Relaxed surfaces of HoOs2 (P63/mmc)

Miller indices refer to the conventional cell with roughly a = 5.3 Å, c = 8.9 Å. A slab's termination, or an adsorbate's site, needn't be the most stable one. Unless it was free, the lattice is the bulk crystal's, which may come from another functional.

A (10-10) slab (12 Ho and 24 Os atoms), relaxed in r2SCAN:
36
Lattice="5.2545 0 0 0 8.8577 0 0 0 27.5624" pbc="T T F"
Ho 0 4.875 7.604
Ho 0 8.411 7.604
Os 2.627 6.643 7.783
Os 1.226 2.214 8.631
Os 4.028 2.214 8.631
Os 2.627 4.458 8.973
Os 2.627 8.828 8.973
Os 1.218 6.643 9.925
Os 4.036 6.643 9.925
Ho 0 0.566 10.757
Ho 0 3.863 10.757
Os 2.627 2.214 10.86
Ho 2.627 5.032 12.228
Os 0 6.643 12.225
Ho 2.627 8.255 12.228
Os 1.339 2.214 13.029
Os 3.915 2.214 13.029
Os 0 0 13.781
Os 0 4.429 13.781
Os 1.339 6.643 14.533
Os 3.915 6.643 14.533
Ho 2.627 0.603 15.334
Os 0 2.214 15.338
Ho 2.627 3.826 15.334
Os 2.627 6.643 16.702
Ho 0 4.995 16.805
Ho 0 8.292 16.805
Os 1.218 2.214 17.637
Os 4.036 2.214 17.637
Os 2.627 0.029 18.589
Os 2.627 4.399 18.589
Os 1.226 6.643 18.931
Os 4.028 6.643 18.931
Os 2.627 2.214 19.78
Ho 0 0.447 19.958
Ho 0 3.982 19.958

A (10-12) slab (16 Ho and 32 Os atoms), relaxed in r2SCAN:
48
Lattice="5.2545 0 0 0 12.7 0 0 0 27.8108" pbc="T T F"
Ho 0 3.701 7.762
Os 1.343 1.033 8.261
Os 3.911 1.033 8.261
Ho 2.627 10.913 8.407
Os 0 6.917 8.89
Os 2.627 3.048 9.258
Os 0 9.373 9.277
Os 0 12.02 9.578
Ho 2.627 7.717 9.666
Os 1.273 5.081 10.153
Os 3.981 5.081 10.153
Ho 0 2.302 10.666
Ho 2.627 0.358 10.881
Os 1.368 10.312 11.255
Os 3.886 10.312 11.255
Ho 0 7.541 11.681
Os 2.627 3.407 11.872
Os 2.627 6.061 12.325
Os 0 12.392 12.331
Os 2.627 8.713 12.78
Ho 0 4.533 12.953
Os 1.352 1.771 13.374
Os 3.903 1.771 13.374
Ho 2.627 11.678 13.802
Ho 0 9.772 14.008
Os 1.275 6.98 14.436
Os 3.979 6.98 14.436
Ho 2.627 4.217 14.858
Os 0 0.037 15.031
Os 0 2.69 15.486
Os 2.627 9.058 15.48
Os 0 5.343 15.938
Ho 2.627 1.21 16.129
Os 1.259 11.139 16.556
Os 3.995 11.139 16.556
Ho 0 8.392 16.929
Ho 2.627 6.448 17.144
Os 1.354 3.67 17.658
Os 3.901 3.67 17.658
Ho 0 1.034 18.145
Os 2.627 9.431 18.232
Os 2.627 12.077 18.534
Os 0 5.702 18.553
Os 2.627 1.834 18.921
Ho 0 10.538 19.403
Os 1.284 7.717 19.549
Os 3.971 7.717 19.549
Ho 2.627 5.049 20.049

A (0001) slab (16 Ho and 32 Os atoms), relaxed in r2SCAN:
48
Lattice="5.2545 0 0 0 9.1011 0 0 0 33.0553" pbc="T T F"
Os 0 9.074 8.077
Ho 2.627 1.545 8.26
Ho 0 5.921 8.416
Os 0 1.673 9.799
Os 1.349 3.765 9.917
Os 3.905 3.765 9.917
Os 1.401 8.268 9.866
Os 3.854 8.268 9.866
Os 2.627 6.059 10.001
Ho 2.627 1.523 11.515
Ho 0 6.063 11.565
Os 0 0.012 12.033
Os 2.627 4.568 12.186
Ho 0 3.051 12.676
Ho 2.627 7.591 12.702
Os 1.348 0.79 14.272
Os 3.907 0.79 14.272
Os 2.627 2.983 14.333
Os 1.279 5.33 14.348
Os 3.975 5.33 14.348
Os 0 7.535 14.295
Ho 0 3.029 15.943
Ho 2.627 7.59 15.929
Os 0 0.005 16.471
Os 2.627 4.546 16.585
Ho 2.627 1.522 17.113
Ho 0 6.061 17.127
Os 0 1.568 18.722
Os 1.348 8.322 18.707
Os 3.906 8.322 18.707
Os 1.28 3.76 18.783
Os 3.975 3.76 18.783
Os 2.627 6.117 18.76
Ho 2.627 1.5 20.38
Ho 0 6.061 20.354
Os 0 9.083 20.869
Os 2.627 4.539 21.023
Ho 0 3.027 21.54
Ho 2.627 7.589 21.49
Os 1.278 0.785 23.139
Os 3.977 0.785 23.139
Os 0 7.593 23.054
Os 1.226 5.383 23.19
Os 4.028 5.383 23.19
Os 2.627 2.878 23.256
Ho 2.627 7.731 24.639
Ho 0 3.005 24.795
Os 2.627 4.578 24.978

A (10-11) slab (24 Ho and 48 Os atoms), relaxed in r2SCAN:
72
Lattice="10.299 0 0 -2.6809 10.1614 0 0 0 27.483" pbc="T T F"
Os 3.905 0.995 7.998
Ho 7.107 4.652 8.113
Ho 5.908 9.752 8.123
Os 1.481 0.384 8.312
Os -0.181 5.358 8.302
Ho 2.016 3.282 8.674
Ho 0.705 8.27 8.666
Os 5.813 0.047 9.322
Os 5.112 2.724 9.317
Os 3.927 7.808 9.442
Os 4.507 5.207 9.456
Os 7.545 2.032 9.72
Os 6.325 7.153 9.706
Os -0.083 1.331 9.934
Os -0.837 3.761 9.948
Os -1.472 6.452 9.971
Os -2.055 8.941 9.96
Ho 3.027 0.793 10.644
Ho 1.674 5.859 10.601
Os 3.753 3.704 11.32
Ho 6.796 4.539 11.333
Os 2.422 8.773 11.323
Ho 5.506 9.614 11.331
Os -0.134 8.101 11.648
Os 1.135 3.047 11.686
Ho 5.777 1.528 12.143
Os 8.852 2.335 12.119
Os 7.512 7.435 12.143
Ho 4.441 6.615 12.163
Ho 0.656 0.168 12.774
Ho -0.715 5.259 12.764
Os 3.02 2.111 13.418
Os 2.332 4.687 13.38
Os 1.682 7.184 13.41
Os 1.004 9.782 13.427
Os 3.611 9.1 13.719
Os 4.923 4.02 13.764
Os 8.195 0.848 14.065
Os 7.53 3.338 14.056
Os 6.852 5.937 14.073
Os 6.202 8.433 14.103
Ho 0.26 2.79 14.709
Ho -1.05 7.861 14.719
Ho 5.438 1.431 15.34
Os 1.022 5.686 15.34
Ho 4.093 6.505 15.32
Os 2.363 0.624 15.364
Os 8.668 5.019 15.835
Os 7.399 10.073 15.797
Ho 1.738 8.581 16.15
Ho 3.028 3.507 16.152
Os 6.112 4.347 16.16
Os 4.781 9.417 16.163
Ho 8.188 2.166 16.839
Ho 6.86 7.261 16.882
Os 0.999 1.628 17.549
Os 0.29 4.179 17.523
Os -0.293 6.668 17.512
Os -0.928 9.359 17.535
Os 3.669 0.927 17.763
Os 2.209 5.968 17.777
Os 4.607 5.312 18.041
Os 4.027 7.913 18.027
Os 6.102 0.234 18.166
Os 5.402 2.912 18.161
Ho 7.829 4.851 18.817
Ho 6.518 9.838 18.809
Os -0.566 2.575 19.171
Os -1.584 7.762 19.181
Ho 2.626 3.368 19.36
Ho 1.427 8.468 19.37
Os 7.31 1.964 19.485

A (10-13) slab (20 Ho and 40 Os atoms), relaxed in r2SCAN with the first 19 atoms held:
60
Lattice="5.2545 0 0 2.6273 16.2735 0 0 0 27.4941" pbc="T T F"
Os 3.903 14.316 11.58
Os 6.606 14.316 11.58
Ho 2.627 0.822 11.723
Os 5.255 4.925 12.393
Os 2.627 8.639 12.624
Os 5.255 12.352 12.854
Ho 5.255 0.182 13.524
Os 1.352 2.961 13.668
Os 3.903 2.961 13.668
Ho 2.627 5.777 13.787
Ho 5.255 7.683 13.937
Os 5.255 14.867 13.862
Os 3.979 10.499 14.057
Os 6.53 10.499 14.057
Ho 2.627 13.278 14.2
Os 2.627 1.108 14.87
Os 5.255 4.821 15.101
Os 2.627 8.535 15.331
Ho 5.255 12.638 16.001
Os 5.255 0.331 8.005
Os 2.627 4.09 8.186
Ho 5.255 7.912 8.469
Ho 2.627 13.318 8.765
Os 3.994 10.658 8.886
Os 6.515 10.658 8.886
Ho 5.255 15.453 8.943
Os 1.406 1.969 9.118
Os 3.848 1.969 9.118
Ho 5.255 4.58 9.13
Os 2.627 6.345 9.092
Os 2.627 8.789 9.833
Os 5.255 12.556 10.133
Os 2.627 16.147 10.4
Ho 2.627 4.036 11.082
Os 1.247 6.809 11.218
Os 4.008 6.809 11.218
Ho 5.255 9.584 11.33
Os 5.255 2.423 11.416
Ho 2.627 11.519 11.478
Ho 5.255 1.965 16.231
Os 2.627 11.032 16.233
Os 3.917 15.407 16.198
Os 6.592 15.407 16.198
Ho 2.627 3.909 16.394
Os 1.358 6.683 16.538
Os 3.896 6.683 16.538
Ho 5.255 9.463 16.645
Os 2.627 13.604 17.417
Os 2.627 0.906 17.601
Os 5.255 4.718 17.903
Ho 2.627 8.864 18.545
Os 3.876 11.513 18.519
Os 6.633 11.513 18.519
Os 5.255 7.262 18.669
Os 1.382 2.846 18.809
Os 3.873 2.846 18.809
Ho 5.255 14.142 18.758
Ho 5.255 0.216 18.908
Ho 2.627 5.611 19.241
Os 5.255 9.654 19.507

A (20-23) slab (24 Ho and 48 Os atoms), relaxed in r2SCAN with the first 30 atoms held:
72
Lattice="5.2545 0 0 2.6273 22.3652 0 0 0 26.8325" pbc="T T F"
Os 2.627 4.238 11.22
Ho 5.255 21.704 11.274
Ho 2.627 14.498 11.466
Os 1.276 6.469 11.954
Os 3.979 6.469 11.954
Os 2.627 17.611 12.006
Os 2.627 20.318 12.121
Os 5.255 0.659 12.237
Os 3.903 11.802 12.289
Os 6.606 11.802 12.289
Ho 5.255 3.773 12.776
Os 5.255 14.032 13.022
Ho 5.255 18.931 12.968
Ho 5.255 9.133 13.077
Ho 2.627 1.926 13.268
Os 2.627 5.04 13.808
Os 3.903 16.263 13.756
Os 6.606 16.263 13.756
Os 2.627 7.746 13.923
Os 2.627 10.453 14.039
Os 3.979 21.596 14.091
Os 6.53 21.596 14.091
Ho 2.627 13.567 14.579
Os 5.255 1.461 14.824
Ho 5.255 6.36 14.77
Ho 2.627 18.927 14.879
Ho 5.255 11.72 15.07
Os 1.352 3.691 15.558
Os 3.903 3.691 15.558
Os 5.255 14.834 15.61
Ho 5.255 2.078 7.702
Ho 5.255 17.313 7.939
Os 2.627 0.746 8.595
Os 5.255 20.621 8.64
Os 2.627 3.391 8.727
Os 3.908 14.7 8.811
Os 6.601 14.7 8.811
Ho 2.627 6.589 9.201
Ho 2.627 21.568 9.29
Ho 2.627 11.936 9.39
Os 2.627 16.852 9.479
Ho 5.255 4.685 9.692
Os 3.965 19.023 10.109
Os 6.544 19.023 10.109
Os 5.255 7.936 10.286
Os 5.255 13.228 10.394
Os 1.261 1.998 10.468
Os 3.994 1.998 10.468
Os 5.255 10.437 10.466
Ho 5.255 16.357 10.998
Ho 2.627 9.15 11.214
Os 5.255 20.278 15.765
Os 1.272 9.014 15.943
Os 3.983 9.014 15.943
Os 5.255 17.371 15.875
Ho 2.627 1.017 16.332
Os 2.627 11.137 16.598
Ho 2.627 6.459 16.764
Ho 2.627 16.001 16.874
Ho 2.627 21.446 16.945
Os 3.986 13.227 17.208
Os 6.523 13.227 17.208
Os 5.255 4.887 17.427
Os 5.255 7.361 17.446
Os 5.255 2.292 17.482
Os 3.822 18.763 17.536
Os 6.687 18.763 17.536
Ho 5.255 10.647 18.146
Os 5.255 20.762 18.224
Ho 2.627 3.481 18.483
Os 1.354 0.698 18.891
Os 3.9 0.698 18.891

A (21-30) slab (24 Ho and 48 Os atoms), relaxed in r2SCAN:
72
Lattice="8.8577 0 0 0 13.9022 0 0 0 25.0864" pbc="T T F"
Ho 4.833 12.99 7.745
Ho 8.453 12.99 7.745
Os 6.643 6.306 7.783
Os 2.214 4.39 8.138
Os 2.214 11.506 8.143
Os 6.643 8.599 8.503
Os 4.44 10.096 8.525
Os 8.847 10.096 8.525
Ho 0.504 7.083 8.597
Ho 3.925 7.083 8.597
Os 6.643 1.309 8.65
Os 2.214 13.708 9.048
Ho 4.961 3.923 9.086
Ho 8.326 3.923 9.086
Os 6.643 10.99 9.364
Os 2.214 2.399 9.529
Os 2.214 9.421 9.573
Os 4.432 1.086 9.867
Os 8.854 1.086 9.867
Os 6.643 6.429 10.156
Os 6.643 13.272 10.314
Os 2.214 5.123 10.402
Ho 0.57 11.914 10.725
Ho 3.859 11.914 10.725
Os 6.643 2.041 11.115
Ho 5.027 8.936 11.144
Ho 8.26 8.936 11.144
Os 2.214 7.572 11.279
Os 4.433 5.903 11.446
Os 8.854 5.903 11.446
Os 2.214 0.497 11.53
Os 6.643 4.46 11.798
Os 6.643 11.445 12.016
Ho 0.591 2.979 12.128
Ho 3.838 2.979 12.128
Os 2.214 9.831 12.274
Os 6.643 7.05 12.812
Ho 5.02 0 12.958
Ho 8.266 0 12.958
Os 2.214 5.437 13.07
Os 2.214 12.421 13.288
Os 6.643 2.482 13.557
Os 0.004 10.979 13.64
Os 4.425 10.979 13.64
Os 6.643 9.309 13.807
Ho 0.598 7.946 13.943
Ho 3.831 7.946 13.943
Os 2.214 0.938 13.971
Ho 4.998 4.968 14.361
Ho 8.288 4.968 14.361
Os 6.643 11.758 14.685
Os 2.214 3.609 14.773
Os 2.214 10.452 14.931
Os 0.003 1.893 15.22
Os 4.426 1.893 15.22
Os 6.643 7.46 15.513
Os 6.643 0.58 15.557
Os 2.214 5.891 15.722
Os 6.643 3.173 16.039
Ho 0.532 12.958 16.001
Ho 3.897 12.958 16.001
Os 2.214 1.67 16.436
Ho 4.932 9.798 16.49
Ho 8.354 9.798 16.49
Os 0.011 6.786 16.562
Os 4.418 6.786 16.562
Os 2.214 8.282 16.583
Os 6.643 5.375 16.943
Os 6.643 12.492 16.948
Ho 0.404 3.891 17.341
Ho 4.024 3.891 17.341
Os 2.214 10.575 17.303

A (11-22) slab (20 Ho and 40 Os atoms), relaxed in r2SCAN:
60
Lattice="9.1011 0 0 0 10.299 0 0 0 26.638" pbc="T T F"
Os 3.088 0.752 8.011
Ho 7.421 1.897 8.385
Ho 6.163 7.202 8.37
Os 0.871 10.296 8.773
Os 4.431 2.616 8.875
Os 4.014 5.115 8.919
Os 5.216 10.171 8.906
Ho 1.497 3.106 8.99
Os 8.426 5.336 8.993
Os 9.052 7.792 8.978
Ho 2.932 8.122 8.954
Os 6.256 4.442 9.803
Os 7.53 9.618 9.832
Ho 2.958 0.636 10.797
Ho 1.531 5.814 10.847
Os 9.023 1.228 10.95
Os 8.338 3.684 10.988
Os 4.524 6.392 10.964
Os 5.283 8.869 10.996
Os 3.724 3.722 11.087
Os 0.771 8.861 11.126
Ho 6.008 1.647 11.324
Ho 7.578 6.822 11.359
Os 1.579 3.067 12.181
Os 2.981 8.186 12.212
Ho 6.047 4.417 12.947
Ho 7.592 9.576 12.998
Os 8.308 2.317 13.303
Os 3.735 2.382 13.308
Os 0 4.937 13.319
Os 5.366 7.492 13.33
Os 0.793 7.557 13.335
Os 4.551 10.087 13.319
Ho 1.509 0.299 13.64
Ho 3.054 5.458 13.691
Os 6.12 1.688 14.426
Os 7.522 6.807 14.457
Ho 1.523 3.052 15.279
Ho 3.093 8.228 15.314
Os 8.33 1.013 15.512
Os 3.818 1.005 15.642
Os 5.377 6.152 15.551
Os 4.577 3.482 15.674
Os 0.764 6.191 15.65
Os 0.078 8.646 15.688
Ho 7.57 4.061 15.791
Ho 6.143 9.238 15.841
Os 1.571 0.257 16.806
Os 2.846 5.432 16.835
Os 0.675 4.538 17.645
Ho 7.604 6.768 17.648
Ho 6.169 1.752 17.684
Os 0.049 2.082 17.66
Os 5.087 4.76 17.719
Os 3.885 10.002 17.732
Os 4.67 7.258 17.763
Os 8.23 9.877 17.865
Ho 2.938 2.672 18.268
Ho 1.68 7.977 18.253
Os 6.013 9.123 18.627

A (10-13) slab (40 Ho and 80 Os atoms), relaxed in r2SCAN:
120
Lattice="10.5091 0 0 2.6273 16.2735 0 0 0 27.7244" pbc="T T F"
Os 10.508 0.448 8.032
Os 2.584 4.096 8.185
Os 7.923 4.112 8.203
Ho 5.196 7.892 8.447
Ho 10.572 7.913 8.442
Os 3.906 10.657 8.806
Os 11.852 10.668 8.799
Ho 7.879 13.199 8.777
Ho 2.627 13.375 8.751
Os 6.403 10.677 8.925
Os 9.357 10.678 8.921
Ho 5.296 15.476 8.977
Ho 10.466 15.475 8.976
Os 1.513 2.002 9.093
Os 8.989 2.008 9.081
Ho 5.254 4.544 9.091
Os 2.633 6.337 9.085
Os 7.885 6.368 9.073
Ho 10.51 4.619 9.151
Os 3.959 1.898 9.353
Os 6.545 1.901 9.354
Os 7.881 8.86 9.738
Os 2.624 8.758 9.828
Os 5.276 12.58 10.112
Os 10.486 12.578 10.114
Os 7.882 16.135 10.291
Os 2.624 16.213 10.389
Ho 2.631 4.053 11.099
Ho 7.879 4.059 11.095
Os 1.234 6.819 11.22
Os 4.015 6.818 11.219
Os 6.518 6.834 11.192
Os 9.246 6.837 11.191
Ho 5.247 9.588 11.303
Ho 10.515 9.593 11.301
Os 10.508 2.417 11.397
Ho 2.629 11.563 11.42
Ho 7.879 11.5 11.514
Os 6.592 14.326 11.545
Os 9.169 14.325 11.544
Os 3.916 14.38 11.531
Os 11.845 14.381 11.532
Os 5.254 2.491 11.562
Ho 2.643 0.84 11.774
Ho 7.865 0.842 11.771
Os 10.501 4.95 12.398
Os 5.267 4.969 12.41
Os 7.879 8.634 12.607
Os 2.629 8.658 12.575
Os 5.264 12.359 12.839
Os 10.498 12.359 12.839
Ho 10.51 0.175 13.538
Ho 5.254 0.151 13.567
Os 1.351 2.964 13.671
Os 3.892 2.967 13.733
Os 6.619 2.963 13.734
Os 9.158 2.961 13.669
Ho 2.631 5.771 13.789
Ho 7.88 5.768 13.796
Ho 5.251 7.689 13.936
Ho 10.511 7.691 13.928
Os 5.255 14.867 13.862
Os 10.509 14.867 13.862
Os 3.989 10.493 13.991
Os 11.772 10.497 13.99
Os 6.531 10.495 14.053
Os 9.233 10.499 14.055
Ho 2.628 13.309 14.158
Ho 7.88 13.285 14.186
Os 2.618 1.1 14.885
Os 7.893 1.101 14.886
Os 5.253 4.801 15.149
Os 10.512 4.826 15.117
Os 2.615 8.491 15.314
Os 7.89 8.51 15.326
Ho 5.239 12.62 15.951
Ho 10.525 12.618 15.954
Ho 10.512 1.96 16.21
Os 2.628 10.969 16.163
Os 3.917 15.408 16.179
Os 6.593 15.354 16.193
Os 9.173 15.353 16.192
Os 11.849 15.408 16.181
Ho 5.253 1.897 16.304
Os 7.883 11.042 16.327
Ho 2.635 3.872 16.422
Ho 7.876 3.867 16.423
Os 1.364 6.626 16.532
Os 3.867 6.642 16.506
Os 6.648 6.641 16.504
Os 9.145 6.623 16.533
Ho 5.251 9.407 16.625
Ho 10.512 9.401 16.629
Os 7.885 13.521 17.335
Os 2.627 13.598 17.433
Os 2.605 0.88 17.613
Os 7.905 0.882 17.61
Os 5.258 4.702 17.896
Os 10.51 4.6 17.987
Os 3.923 11.561 18.371
Os 11.846 11.558 18.37
Os 5.249 7.122 18.639
Ho 7.881 8.841 18.573
Ho 2.628 8.916 18.633
Os 6.369 11.458 18.631
Os 9.402 11.451 18.644
Os 10.506 7.092 18.651
Ho 5.213 14.257 18.747
Ho 10.552 14.259 18.749
Os 1.479 2.783 18.8
Os 9.034 2.782 18.804
Ho 10.512 0.261 18.948
Os 3.975 2.803 18.918
Os 6.539 2.792 18.925
Ho 5.255 0.085 18.973
Ho 7.819 5.547 19.282
Ho 2.686 5.568 19.278
Os 10.468 9.348 19.522
Os 5.298 9.364 19.54
Os 7.883 13.012 19.692
